Relaxed surfaces of YPd2Si2 (I4/mmm)

Miller indices refer to the conventional cell with roughly a = 4.1 Å, c = 9.8 Å. A slab's termination, or an adsorbate's site, needn't be the most stable one. Unless it was free, the lattice is the bulk crystal's, which may come from another functional.

A (103) slab (12 Pd, 12 Si and 6 Y atoms), relaxed in PBEsol:
30
Lattice="4.0995 0 0 -2.0497 7.893 0 0 0 29.4354" pbc="T T F"
Pd 2.05 1.441 7.912
Si 0 6.894 7.958
Y 2.05 4.68 8.401
Si 0 2.429 8.504
Pd 2.05 7.748 8.884
Pd 0 6.235 10.275
Si 0 3.765 10.452
Y 2.05 1.49 10.857
Si 2.049 7.052 11.239
Pd 2.05 4.606 11.498
Pd 0 3.044 12.793
Si 0 0.631 13.034
Y 0 6.182 13.44
Si 2.05 3.877 13.819
Pd 2.049 1.445 14.08
Pd 2.05 7.77 15.355
Si 2.05 5.338 15.616
Y 0 3.033 15.996
Si 2.05 0.691 16.401
Pd 0 6.171 16.643
Pd 2.05 4.609 17.938
Si 2.05 2.163 18.197
Y 2.049 7.725 18.579
Si 0 5.45 18.983
Pd 0 2.98 19.16
Pd 2.05 1.467 20.552
Si 0 6.786 20.932
Y 2.05 4.535 21.034
Si 0 2.321 21.478
Pd 2.05 7.775 21.523

A (112) slab (12 Pd, 12 Si and 6 Y atoms), relaxed in PBEsol:
30
Lattice="5.7349 0 0 0 5.7976 0 0 0 28.9775" pbc="T T F"
Si 3.224 0 7.698
Pd 1.421 1.42 8.314
Y 4.256 2.899 8.343
Pd 1.421 4.378 8.314
Si 5.256 0 8.779
Si 1.76 2.899 10.137
Pd 5.64 1.444 10.747
Pd 5.64 4.353 10.747
Y 2.758 0 10.771
Si 3.756 2.899 11.319
Si 0.328 0 12.673
Pd 4.193 1.447 13.229
Y 1.327 2.899 13.234
Pd 4.193 4.35 13.229
Si 2.326 0 13.838
Si 4.622 2.899 15.14
Y 5.621 0 15.744
Pd 2.755 1.452 15.749
Pd 2.755 4.346 15.749
Si 0.885 2.899 16.304
Si 3.192 0 17.659
Pd 1.308 1.455 18.231
Y 4.19 2.899 18.207
Pd 1.308 4.343 18.231
Si 5.188 0 18.841
Si 1.691 2.899 20.199
Y 2.692 0 20.635
Pd 5.526 1.479 20.664
Pd 5.526 4.318 20.664
Si 3.724 2.899 21.279

A (101) slab (16 Pd, 16 Si and 8 Y atoms), relaxed in PBEsol:
40
Lattice="4.0995 0 0 0 10.7121 0 0 0 30.4496" pbc="T T F"
Y 0 0.172 8.007
Pd 2.05 2.289 8.843
Pd 0 7.791 8.819
Si 0 3.447 8.921
Si 2.05 8.921 8.864
Si 0 5.609 9.843
Si 2.05 0.249 10.108
Pd 2.05 6.803 10.404
Pd 0 1.53 10.587
Y 0 9.14 11.445
Y 2.05 3.755 11.472
Pd 0 6.05 12.264
Pd 2.05 0.721 12.463
Si 2.05 7.256 12.807
Si 0 1.951 12.983
Si 2.05 9.386 13.747
Si 0 4.106 13.802
Pd 2.05 5.301 14.238
Pd 0 10.621 14.312
Y 0 7.541 15.167
Y 2.05 2.252 15.282
Pd 2.05 9.884 16.138
Pd 0 4.491 16.211
Si 2.05 5.686 16.648
Si 0 0.406 16.702
Si 2.05 7.842 17.467
Si 0 2.536 17.643
Pd 0 9.072 17.986
Pd 2.05 3.743 18.186
Y 2.05 0.653 19.005
Y 0 6.038 18.978
Pd 2.05 8.263 19.863
Pd 0 2.99 20.046
Si 0 9.543 20.341
Si 2.05 4.184 20.607
Si 2.05 6.345 21.529
Si 0 0.872 21.585
Pd 2.05 2.002 21.63
Pd 0 7.504 21.606
Y 2.05 9.621 22.442

A (102) slab (28 Pd, 28 Si and 14 Y atoms), relaxed in PBEsol:
70
Lattice="4.0995 0 0 0 25.7034 0 0 0 26.349" pbc="T T F"
Pd 2.05 14.749 7.911
Pd 2.05 1.789 7.985
Y 2.05 17.994 8.006
Si 0 15.851 8.263
Si 2.05 12.366 8.434
Si 0 2.834 8.476
Si 2.05 25.123 8.489
Pd 0 0.443 9.235
Pd 0 13.381 9.163
Y 0 10.286 9.344
Y 0 23.052 9.328
Pd 0 19.816 9.363
Pd 0 7.037 9.465
Si 2.05 20.924 9.772
Si 0 4.672 9.932
Si 2.05 8.105 9.881
Si 0 17.488 10.01
Y 2.05 2.469 10.833
Pd 2.05 5.663 10.776
Pd 2.05 12.168 10.844
Y 2.05 15.353 10.797
Pd 2.05 18.582 10.87
Pd 2.05 24.98 10.89
Si 2.05 9.796 11.529
Si 2.05 22.591 11.49
Si 0 13.154 11.603
Si 0 0.263 11.691
Y 0 7.649 12.333
Pd 0 4.421 12.373
Pd 0 10.846 12.405
Pd 0 17.278 12.4
Y 0 20.453 12.36
Pd 0 23.625 12.394
Si 0 2.08 13.148
Si 0 14.945 13.064
Si 2.05 5.428 13.201
Si 2.05 18.267 13.285
Pd 2.05 15.934 13.949
Pd 2.05 22.366 13.944
Pd 2.05 3.087 13.976
Pd 2.05 9.587 13.955
Y 2.05 12.759 13.989
Y 2.05 25.563 14.016
Si 2.05 7.245 14.658
Si 2.05 20.057 14.746
Si 0 23.416 14.82
Si 0 10.621 14.859
Y 0 5.04 15.516
Pd 0 8.231 15.459
Pd 0 14.63 15.479
Pd 0 21.043 15.505
Pd 0 1.846 15.573
Y 0 17.858 15.552
Si 2.05 15.724 16.339
Si 2.05 2.837 16.417
Si 0 25.107 16.468
Si 0 12.288 16.577
Pd 2.05 0.472 16.884
Y 2.05 10.16 17.021
Pd 2.05 13.396 16.986
Y 2.05 22.926 17.005
Pd 2.05 7.066 17.114
Pd 2.05 19.831 17.186
Si 2.05 4.675 17.873
Si 0 8.089 17.86
Si 0 20.846 17.915
Si 2.05 17.361 18.086
Y 0 15.218 18.343
Pd 0 5.719 18.364
Pd 0 18.462 18.438

A (116) slab (16 Pd, 16 Si and 8 Y atoms), relaxed in PBEsol:
40
Lattice="5.7976 0 0 0 10.0056 0 0 0 26.188" pbc="T T F"
Si 0 3.175 7.825
Pd 1.398 5.032 8.197
Pd 4.4 5.032 8.197
Si 0 6.991 8.335
Y 0 9.93 8.31
Si 2.899 0.36 9.02
Pd 1.492 2.352 9.47
Pd 4.306 2.352 9.47
Y 2.899 7.444 9.568
Si 2.899 4.329 9.895
Si 0 7.938 10.51
Y 0 4.899 10.933
Pd 1.462 9.887 10.982
Pd 4.336 9.887 10.982
Si 0 1.8 11.315
Si 2.899 5.474 11.92
Y 2.899 2.363 12.377
Pd 1.442 7.373 12.398
Pd 4.356 7.373 12.398
Si 2.899 9.27 12.867
Si 0 2.966 13.321
Pd 1.457 4.863 13.79
Pd 4.341 4.863 13.79
Y 0 9.873 13.811
Si 0 6.761 14.268
Si 2.899 0.431 14.873
Pd 1.437 2.349 15.206
Pd 4.36 2.349 15.206
Y 2.899 7.337 15.255
Si 2.899 4.298 15.678
Si 0 7.907 16.293
Y 0 4.792 16.62
Pd 1.407 9.884 16.718
Pd 4.39 9.884 16.718
Si 0 1.87 17.168
Y 2.899 2.306 17.878
Si 2.899 5.245 17.853
Pd 1.501 7.204 17.991
Pd 4.297 7.204 17.991
Si 2.899 9.061 18.363

A (114) slab (24 Pd, 24 Si and 12 Y atoms), relaxed in PBEsol:
60
Lattice="5.7976 0 0 0 15.2443 0 0 0 26.5913" pbc="T T F"
Y 0 0.098 8.001
Si 0 12.458 8.463
Si 2.899 0.668 8.56
Si 0 8.636 8.584
Pd 1.404 10.513 8.634
Pd 4.393 10.513 8.634
Pd 1.5 2.641 8.732
Pd 4.298 2.641 8.732
Si 2.899 4.553 8.677
Y 0 5.343 9.579
Y 2.899 13.114 9.595
Si 2.899 6.108 10.356
Pd 1.47 8.104 10.355
Pd 4.328 8.104 10.355
Si 2.899 10.091 10.427
Si 0 13.723 10.456
Pd 1.459 0.477 10.599
Pd 4.339 0.477 10.599
Si 0 2.436 10.563
Y 0 10.861 11.364
Y 2.899 3.146 11.496
Si 2.899 11.577 12.222
Si 0 3.973 12.312
Pd 1.461 5.927 12.327
Pd 4.336 5.927 12.327
Si 0 7.869 12.273
Pd 1.444 13.54 12.41
Pd 4.354 13.54 12.41
Si 2.899 0.249 12.573
Y 2.899 8.648 13.236
Y 0 0.989 13.355
Si 0 9.388 14.018
Pd 1.455 11.341 14.182
Pd 4.342 11.341 14.182
Si 2.899 1.768 14.318
Pd 1.437 3.71 14.264
Pd 4.36 3.71 14.264
Si 2.899 5.665 14.28
Si 0 13.305 14.369
Y 0 6.491 15.095
Y 2.899 14.021 15.227
Si 2.899 7.202 16.028
Pd 1.44 9.16 15.993
Pd 4.357 9.16 15.993
Si 2.899 11.158 16.135
Pd 1.429 1.534 16.236
Pd 4.368 1.534 16.236
Si 0 3.529 16.235
Si 0 14.79 16.164
Y 2.899 4.294 17.012
Y 0 11.768 16.996
Si 0 5.084 17.914
Pd 1.399 6.996 17.859
Pd 4.399 6.996 17.859
Si 2.899 1.001 18.008
Si 0 8.969 18.032
Pd 1.494 14.369 17.957
Pd 4.303 14.369 17.957
Si 2.899 12.423 18.129
Y 2.899 9.539 18.591
